Relaxed structures from a DFT study of a free-standing 1.76 nm thick (111) film of Rh (Fm-3m); 8 atomic layers, with 8 N atoms/nm² adsorbed in an ordered layer on the top face

They can include metastable forms, forms that only their symmetry keeps from distorting, and reference structures, such as a clean host or a free molecule. Many lattices were held, and may come from another functional.

A film (1 N and 16 Rh atoms), relaxed in PBEsol:
17
Lattice="4.0353 2.3298 0 -1.3451 2.3298 0 0 0 30.4" pbc="T T F"
Rh 1.341 0.776 7.638
Rh 2.686 3.106 7.639
Rh 0.001 0.003 9.771
Rh 1.345 2.332 9.767
Rh 0.001 1.558 11.927
Rh 2.692 1.558 11.926
Rh 1.346 0.783 14.111
Rh 2.694 3.115 14.112
Rh 0.003 0.011 16.291
Rh 1.348 2.341 16.279
Rh 0.014 1.573 18.464
Rh 2.703 1.573 18.457
Rh 1.36 0.799 20.624
Rh 2.703 3.128 20.591
Rh 3.971 2.311 22.839
Rh 1.245 2.292 22.949
N 2.725 1.593 23.989

A film (1 N and 16 Rh atoms), relaxed in PBEsol:
17
Lattice="4.0353 2.3298 0 -1.3451 2.3298 0 0 0 30.4" pbc="T T F"
Rh -0.005 3.099 7.641
Rh 2.685 3.099 7.641
Rh 1.345 2.325 9.77
Rh 2.69 4.655 9.774
Rh 0.002 1.55 11.932
Rh 1.346 3.879 11.93
Rh 0.003 3.104 14.112
Rh 2.692 3.103 14.119
Rh -1.342 2.327 16.291
Rh 1.35 2.328 16.289
Rh 0.011 1.555 18.456
Rh 1.355 3.884 18.481
Rh 0.001 3.103 20.593
Rh 2.699 3.107 20.652
Rh -1.334 2.332 22.844
Rh 1.388 2.35 22.892
N -0.059 3.068 23.956

A film (1 N and 16 Rh atoms), relaxed in r2SCAN:
17
Lattice="4.0353 2.3298 0 -1.3451 2.3298 0 0 0 30.4" pbc="T T F"
Rh 0 3.102 7.554
Rh 2.689 3.101 7.556
Rh 1.346 2.326 9.706
Rh 2.691 4.656 9.711
Rh 0.004 1.551 11.888
Rh 1.348 3.88 11.887
Rh 0.005 3.105 14.091
Rh 2.693 3.103 14.101
Rh -1.34 2.328 16.298
Rh 1.351 2.329 16.293
Rh 0.01 1.555 18.479
Rh 1.354 3.884 18.507
Rh 0.002 3.103 20.641
Rh 2.7 3.107 20.705
Rh -1.338 2.33 22.922
Rh 1.386 2.349 22.983
N -0.073 3.06 24.051

A film (1 N and 16 Rh atoms, net moment 0.9 μB), relaxed in r2SCAN:
17
Lattice="4.0353 2.3298 0 -1.3451 2.3298 0 0 0 30.4" pbc="T T F"
Rh 0 3.102 7.552
Rh 2.689 3.101 7.554
Rh 1.347 2.326 9.707
Rh 2.691 4.656 9.711
Rh 0.004 1.551 11.891
Rh 1.348 3.88 11.889
Rh 0.005 3.105 14.091
Rh 2.693 3.103 14.1
Rh -1.34 2.328 16.298
Rh 1.351 2.329 16.292
Rh 0.01 1.555 18.479
Rh 1.353 3.883 18.507
Rh 0.002 3.103 20.641
Rh 2.699 3.107 20.705
Rh -1.338 2.33 22.922
Rh 1.386 2.349 22.983
N -0.073 3.06 24.052

A film (1 N and 16 Rh atoms), relaxed in r2SCAN:
17
Lattice="4.0353 2.3298 0 -1.3451 2.3298 0 0 0 30.4" pbc="T T F"
Rh 0.057 3.118 7.579
Rh 2.747 3.118 7.579
Rh -1.289 2.341 9.73
Rh 1.403 2.342 9.733
Rh 0.06 1.567 11.909
Rh 1.404 3.896 11.913
Rh 0.057 3.118 14.119
Rh 2.744 3.117 14.12
Rh -1.289 2.341 16.311
Rh 1.403 2.342 16.326
Rh 0.068 1.572 18.507
Rh 1.414 3.902 18.523
Rh 0.063 3.122 20.667
Rh 2.758 3.125 20.708
Rh 1.315 2.291 22.943
Rh 2.623 4.6 23.073
N 0.084 1.581 24.115

A film (1 N and 16 Rh atoms, net moment 0.9 μB), relaxed in r2SCAN:
17
Lattice="4.0353 2.3298 0 -1.3451 2.3298 0 0 0 30.4" pbc="T T F"
Rh 0.057 3.118 7.577
Rh 2.747 3.118 7.576
Rh -1.289 2.341 9.731
Rh 1.403 2.343 9.733
Rh 0.06 1.567 11.911
Rh 1.404 3.896 11.915
Rh 0.057 3.119 14.119
Rh 2.744 3.117 14.12
Rh -1.289 2.341 16.311
Rh 1.403 2.342 16.325
Rh 0.068 1.572 18.507
Rh 1.415 3.902 18.523
Rh 0.063 3.122 20.667
Rh 2.758 3.125 20.708
Rh 1.314 2.291 22.943
Rh 2.622 4.599 23.073
N 0.084 1.581 24.114
